Relaxed structures from a DFT study of the midpoint of the slip by 1/2[1-11] on (110) in a random bcc W0.75Ta0.25 alloy

They can include metastable forms and reference structures, such as a clean host or a free molecule. Learned potentials proposed many of the starting structures, and made any amorphous part.

The alloy (18 Ta and 54 W atoms), relaxed in r2SCAN with the slip held at 50% of its length:
72
Lattice="7.383 -5.2206 0 1.8457 10.4411 0 -1.3843 0 13.7525" pbc="T T T"
W 6.03 -1.32 1.239
Ta 2.262 1.299 1.248
Ta 5.127 1.281 1.233
Ta 6.931 3.93 1.226
W 6.869 -3.914 1.286
W 3.23 -1.319 1.263
W 7.912 1.317 1.303
W 1.388 3.922 1.285
W 4.111 3.889 1.317
W 3.219 6.518 1.321
W 5.958 6.534 1.265
W 2.345 9.169 1.322
Ta 5.102 -2.592 3.527
W 4.14 0.011 3.548
W 6.932 -0.013 3.544
W 0.473 2.603 3.532
W 3.211 2.594 3.54
W 5.09 5.219 3.518
W 1.377 7.839 3.542
W 1.366 0.009 3.56
Ta 6.005 2.606 3.564
W 2.307 5.223 3.559
W 7.849 5.217 3.561
Ta 4.136 7.834 3.567
W 6.929 -3.914 5.798
W 3.245 -1.263 5.796
W 5.991 -1.298 5.813
W 2.304 1.293 5.811
W 5.082 1.283 5.814
W 7.828 1.313 5.795
Ta 1.351 3.895 5.791
Ta 4.17 3.905 5.798
W 6.952 3.904 5.82
W 3.193 6.533 5.794
Ta 5.991 6.519 5.812
W 2.311 9.153 5.797
W 1.374 0.019 8.029
Ta 4.182 7.844 8.048
W 5.106 -2.598 8.065
W 4.16 0.009 8.051
W 6.901 -0.001 8.055
W 0.448 2.603 8.076
W 3.239 2.593 8.053
W 5.979 2.609 8.058
Ta 2.317 5.199 8.056
W 5.109 5.207 8.095
W 7.832 5.233 8.056
Ta 1.347 7.837 8.067
W 3.268 -1.307 10.317
W 5.981 -1.316 10.295
W -0.487 1.321 10.31
Ta 2.312 1.313 10.29
W 5.092 1.31 10.308
W 1.36 3.917 10.329
W 4.165 3.901 10.312
W 6.914 3.912 10.331
W 0.431 6.512 10.321
W 6.029 6.522 10.312
Ta 2.31 9.177 10.322
Ta 3.239 6.517 10.354
W 4.101 -0.019 12.529
W 5.092 -2.615 12.577
W 1.393 -0.009 12.589
Ta 6.855 -0.002 12.608
W 0.465 2.613 12.553
W 3.236 2.602 12.584
W 5.94 2.609 12.569
W 5.134 5.246 12.556
W 7.843 5.241 12.606
Ta 1.363 7.839 12.65
W 4.215 7.837 12.589
Ta 2.353 5.191 12.656

The alloy (18 Ta and 54 W atoms), relaxed in r2SCAN with the slip held at 50% of its length:
72
Lattice="7.383 -5.2206 0 1.8457 10.4411 0 0.4614 -1.3051 13.7509" pbc="T T T"
W 5.531 -3.897 1.046
W 4.638 -1.359 1.099
W 7.38 -1.354 1.121
W 1.887 -1.306 1.134
W 0.919 1.307 1.072
Ta 3.67 1.304 1.129
Ta 6.466 1.307 1.117
W 2.738 3.947 1.103
Ta 8.313 3.926 1.123
W 5.497 3.962 1.114
W 1.88 6.492 1.12
W 4.618 6.532 1.078
Ta 6.942 -3.896 3.484
W 5.978 -1.25 3.549
W 1.401 3.883 3.547
W 4.16 3.901 3.538
W 6.927 3.9 3.53
W 3.237 6.531 3.531
Ta 5.981 6.535 3.506
W 3.219 -1.256 3.554
W 2.295 1.294 3.564
W 5.046 1.305 3.565
Ta 7.864 1.288 3.554
W 2.323 9.094 3.581
W 5.089 -2.573 5.798
W 7.822 -2.598 5.828
W 1.39 0.004 5.81
W 4.151 -0.018 5.83
W 6.926 -0.025 5.825
Ta 3.195 2.597 5.807
Ta 6.023 2.598 5.816
W 8.799 2.597 5.833
W 2.291 5.23 5.8
W 5.046 5.232 5.795
Ta 7.836 5.22 5.817
W 4.162 7.838 5.801
W 3.222 -1.286 8.043
W 6.951 -3.905 8.08
W 5.999 -1.294 8.073
W 2.295 1.293 8.088
W 5.085 1.287 8.07
W 7.824 1.305 8.076
W 1.359 3.915 8.068
Ta 4.164 3.894 8.058
W 6.957 3.901 8.102
Ta 3.195 6.534 8.066
Ta 6.03 6.541 8.052
W 2.298 9.147 8.065
W 5.118 -2.607 10.337
W 7.828 -2.625 10.309
W 1.359 0.014 10.326
Ta 4.158 0.007 10.324
W 6.938 0.004 10.327
W 3.204 2.602 10.328
W 6.004 2.595 10.325
W 8.753 2.609 10.337
W 2.278 5.205 10.314
Ta 5.089 5.217 10.35
W 7.866 5.218 10.32
Ta 4.168 7.88 10.327
W 6.928 -3.918 12.571
W 3.234 -1.311 12.601
W 5.977 -1.314 12.575
W 2.31 1.289 12.574
W 5.097 1.302 12.594
W 7.813 1.328 12.567
Ta 1.351 3.914 12.583
Ta 4.17 3.881 12.595
W 6.948 3.912 12.582
Ta 3.212 6.54 12.607
W 6.029 6.532 12.584
W 2.303 9.159 12.567

The alloy (18 Ta and 54 W atoms), relaxed in r2SCAN with the slip held at 50% of its length:
72
Lattice="7.383 -5.2206 0 1.8457 10.4411 0 -0.4614 1.3051 13.7513" pbc="T T T"
W 4.628 -1.317 1.085
W 7.382 -1.329 1.098
W 0.899 1.311 1.101
Ta 3.668 1.31 1.099
Ta 6.473 1.302 1.096
W 2.757 3.915 1.1
W 5.521 3.92 1.106
Ta 8.312 3.918 1.087
W 1.867 6.512 1.126
W 4.623 6.523 1.09
W 7.376 6.533 1.091
W 3.723 9.149 1.109
W 0.902 5.174 3.333
W 3.704 5.221 3.326
W 6.496 5.236 3.334
Ta 6.5 -2.614 3.385
W 2.741 0.032 3.371
W 5.501 0.029 3.38
W 1.881 2.628 3.37
W 4.595 2.636 3.402
Ta 7.385 2.602 3.442
W 2.757 7.804 3.365
Ta 5.504 7.834 3.371
W 1.869 10.409 3.365
Ta 2.268 5.214 5.743
Ta 5.076 -2.61 5.823
W 1.39 0.02 5.799
W 4.165 0.018 5.801
W 6.899 -0.006 5.81
W 0.505 2.617 5.823
W 3.244 2.568 5.838
Ta 5.097 5.215 5.766
W 7.872 5.198 5.799
W 1.36 7.871 5.848
W 4.095 7.875 5.787
W 5.992 2.564 5.856
W 6.906 -3.898 8.078
Ta 3.262 -1.293 8.067
W 6.028 -1.293 8.096
W 2.305 1.323 8.059
W 5.088 1.308 8.096
W 7.825 1.299 8.085
W 1.376 3.909 8.091
W 4.161 3.897 8.069
W 6.892 3.925 8.087
Ta 3.241 6.496 8.062
W 6.028 6.506 8.101
Ta 2.266 9.154 8.077
W 5.097 -2.612 10.337
Ta 1.397 0.049 10.336
W 6.907 -0.019 10.327
W 0.436 2.624 10.336
Ta 3.235 2.618 10.333
W 6.017 2.615 10.337
W 2.285 5.211 10.338
W 5.08 5.208 10.333
W 7.827 5.222 10.347
W 1.357 7.814 10.321
W 4.193 0 10.355
Ta 4.167 7.828 10.359
W 6.916 -3.888 12.583
W 3.26 -1.303 12.603
W 6.005 -1.311 12.59
W 2.298 1.307 12.609
W 5.05 1.298 12.578
Ta 7.818 1.3 12.596
W 1.387 3.9 12.583
W 4.175 3.915 12.596
W 6.896 3.934 12.567
Ta 3.252 6.492 12.613
W 6.025 6.529 12.598
Ta 2.291 9.141 12.613

The alloy (18 Ta and 54 W atoms), relaxed in r2SCAN with the slip held at 50% of its length:
72
Lattice="7.383 -5.2206 0 1.8457 10.4411 0 1.3843 0 13.7522" pbc="T T T"
W 4.626 -1.316 1.096
W 7.389 -1.328 1.105
W 0.907 1.31 1.109
Ta 3.673 1.309 1.106
Ta 6.476 1.295 1.105
W 2.755 3.918 1.116
W 5.519 3.923 1.119
Ta 8.315 3.922 1.09
W 1.867 6.509 1.145
W 4.613 6.521 1.104
W 7.373 6.53 1.096
W 3.717 9.152 1.117
Ta 6.486 -2.596 3.349
W 6.471 5.22 3.336
W 2.767 7.831 3.349
Ta 5.521 7.824 3.349
W 2.752 0.009 3.362
W 5.522 0.009 3.369
W 8.319 -0.015 3.38
W 1.856 2.611 3.356
W 4.586 2.607 3.374
Ta 7.389 2.61 3.41
W 3.692 5.221 3.37
W 9.239 5.22 3.374
W 4.584 -1.273 5.62
W 0.947 1.321 5.624
W 3.683 1.306 5.634
Ta 5.591 3.885 5.633
W 4.561 6.527 5.606
Ta 7.368 6.503 5.646
W 3.707 9.17 5.582
W 7.327 -1.302 5.655
W 6.462 1.264 5.659
Ta 2.726 3.914 5.675
W 8.383 3.901 5.66
W 1.852 6.548 5.651
W 4.156 0.025 8.045
Ta 5.066 5.202 8.043
Ta 4.085 7.85 8.02
Ta 5.136 -2.58 8.063
W 7.913 -2.608 8.076
W 1.375 0.018 8.06
W 6.937 -0.004 8.096
W 3.245 2.6 8.11
W 6.01 2.58 8.094
W 8.695 2.6 8.104
W 2.258 5.232 8.103
W 7.886 5.195 8.09
W 6.945 -3.915 10.346
Ta 3.24 -1.263 10.33
W 8.759 -1.326 10.346
W 9.67 3.92 10.346
W 3.204 6.515 10.325
W 6.051 -1.316 10.363
W 2.276 1.319 10.352
Ta 5.081 1.307 10.35
W 7.86 1.309 10.358
W 4.13 3.914 10.359
W 6.917 3.91 10.352
Ta 6.014 6.523 10.357
W 5.098 -2.608 12.613
W 7.85 -2.618 12.611
W 1.38 0.027 12.589
W 4.146 -0.004 12.615
W 6.899 -0.011 12.593
W 3.237 2.595 12.598
W 6.022 2.61 12.609
W 8.743 2.63 12.58
Ta 2.281 5.216 12.609
Ta 5.096 5.192 12.626
W 7.869 5.226 12.609
Ta 4.135 7.837 12.612

The alloy (18 Ta and 54 W atoms), relaxed in r2SCAN with the slip held at 50% of its length:
72
Lattice="7.383 -5.2206 0 1.8457 10.4411 0 -1.3843 0 13.7492" pbc="T T T"
W 5.526 -3.907 1.114
W 1.871 -1.291 1.136
W 4.625 -1.315 1.112
W 7.389 -1.327 1.116
W 0.909 1.309 1.122
Ta 3.675 1.304 1.113
Ta 6.476 1.293 1.109
W 2.756 3.918 1.126
W 5.517 3.922 1.129
Ta 8.316 3.924 1.101
W 4.609 6.524 1.119
W 1.869 6.509 1.152
W 6.469 5.223 3.349
Ta 3.674 -2.616 3.381
Ta 6.49 -2.595 3.36
W 0.012 -0.002 3.39
W 2.751 0 3.384
W 5.519 0.006 3.383
W 1.862 2.603 3.358
W 4.592 2.602 3.379
Ta 7.382 2.615 3.41
W 0.932 5.211 3.379
W 3.698 5.226 3.376
W 2.764 7.837 3.367
Ta 5.524 -3.92 5.65
W 1.861 -1.3 5.623
W 4.625 -1.271 5.631
W 7.37 -1.295 5.634
W 0.939 1.302 5.619
W 3.691 1.291 5.629
W 6.457 1.287 5.644
Ta 2.737 3.904 5.62
Ta 5.551 3.913 5.64
W 8.338 3.901 5.646
W 1.83 6.535 5.624
W 4.577 6.535 5.631
Ta 3.729 -2.613 7.931
W 6.513 -2.584 7.91
W 2.756 -0.003 7.885
W 5.525 0.003 7.886
W 0.015 0.055 7.868
W 1.837 2.621 7.884
W 4.601 2.565 7.921
W 7.341 2.608 7.899
W 0.879 5.227 7.881
Ta 3.711 5.185 7.925
Ta 2.717 7.847 7.903
W 6.525 5.203 7.963
W 5.998 -1.318 10.323
Ta 2.315 1.315 10.309
W 5.114 1.291 10.343
W 1.382 3.928 10.318
W 0.449 6.522 10.305
Ta 3.255 6.524 10.346
Ta 2.293 9.207 10.316
W 3.273 -1.309 10.361
W -0.519 1.331 10.35
W 4.162 3.874 10.368
W 6.871 3.899 10.376
W 6.024 6.515 10.389
W 5.08 -2.611 12.628
W 1.377 -0.002 12.619
W 4.131 -0.008 12.593
Ta 6.902 -0.012 12.612
W 0.469 2.59 12.601
W 3.248 2.605 12.61
W 5.979 2.623 12.59
Ta 2.327 5.191 12.629
W 5.092 5.232 12.628
W 7.841 5.248 12.608
Ta 1.371 7.837 12.618
W 4.175 7.84 12.629

The alloy (18 Ta and 54 W atoms), relaxed in r2SCAN with the slip held at 50% of its length:
72
Lattice="7.383 -5.2206 0 1.8457 10.4411 0 0.4614 -1.3051 13.7528" pbc="T T T"
W 5.524 -3.902 1.129
W 4.622 -1.317 1.125
W 7.398 -1.328 1.12
W 0.914 1.306 1.146
Ta 3.677 1.304 1.139
Ta 6.482 1.291 1.105
W 2.76 3.921 1.13
W 5.51 3.934 1.131
Ta 8.312 3.921 1.11
W 1.872 6.502 1.144
W 4.6 6.526 1.123
W 1.867 -1.295 1.161
W 7.392 -5.221 3.406
Ta 3.674 -2.616 3.391
Ta 6.49 -2.594 3.374
W 2.753 0 3.404
W 5.524 0.006 3.395
W 8.314 -0.007 3.386
W 1.861 2.605 3.376
W 4.595 2.6 3.385
Ta 7.38 2.612 3.411
W 3.698 5.226 3.381
W 6.468 5.221 3.353
W 2.76 7.837 3.375
W 1.853 -1.293 5.634
W 4.629 -1.269 5.641
W 0.931 1.304 5.64
W 3.687 1.291 5.646
Ta 2.736 3.898 5.624
Ta 5.554 3.907 5.638
W 1.834 6.536 5.627
W 4.58 6.536 5.628
Ta 5.528 -3.921 5.66
W 7.372 -1.297 5.653
W 6.46 1.285 5.652
W 8.337 3.906 5.66
W 7.38 -5.212 7.904
Ta 3.717 -2.591 7.901
W 6.488 -2.602 7.904
W 2.753 0.023 7.883
W 5.531 0.015 7.892
W 8.287 0.001 7.879
W 1.835 2.595 7.906
W 4.617 2.589 7.892
W 7.367 2.603 7.89
Ta 3.706 5.203 7.883
W 6.496 5.204 7.941
Ta 2.739 7.843 7.906
W 7.355 -1.299 10.114
W 6.466 1.295 10.148
W 5.576 3.864 10.142
W 2.747 3.953 10.142
W 5.57 -3.922 10.179
W 4.655 -1.331 10.187
Ta 1.845 -1.245 10.213
Ta 3.686 1.329 10.189
W 0.886 1.366 10.185
W 8.299 3.897 10.191
W 1.805 6.515 10.154
Ta 4.645 6.475 10.221
W 6.926 -3.927 12.63
W 3.231 -1.32 12.633
W 5.972 -1.313 12.595
W 2.318 1.248 12.628
W 5.108 1.263 12.616
W 7.809 1.35 12.57
Ta 1.359 3.896 12.569
Ta 4.19 3.881 12.573
W 6.942 3.94 12.622
W 6.028 6.533 12.639
Ta 3.199 6.571 12.619
W 2.291 9.19 12.637
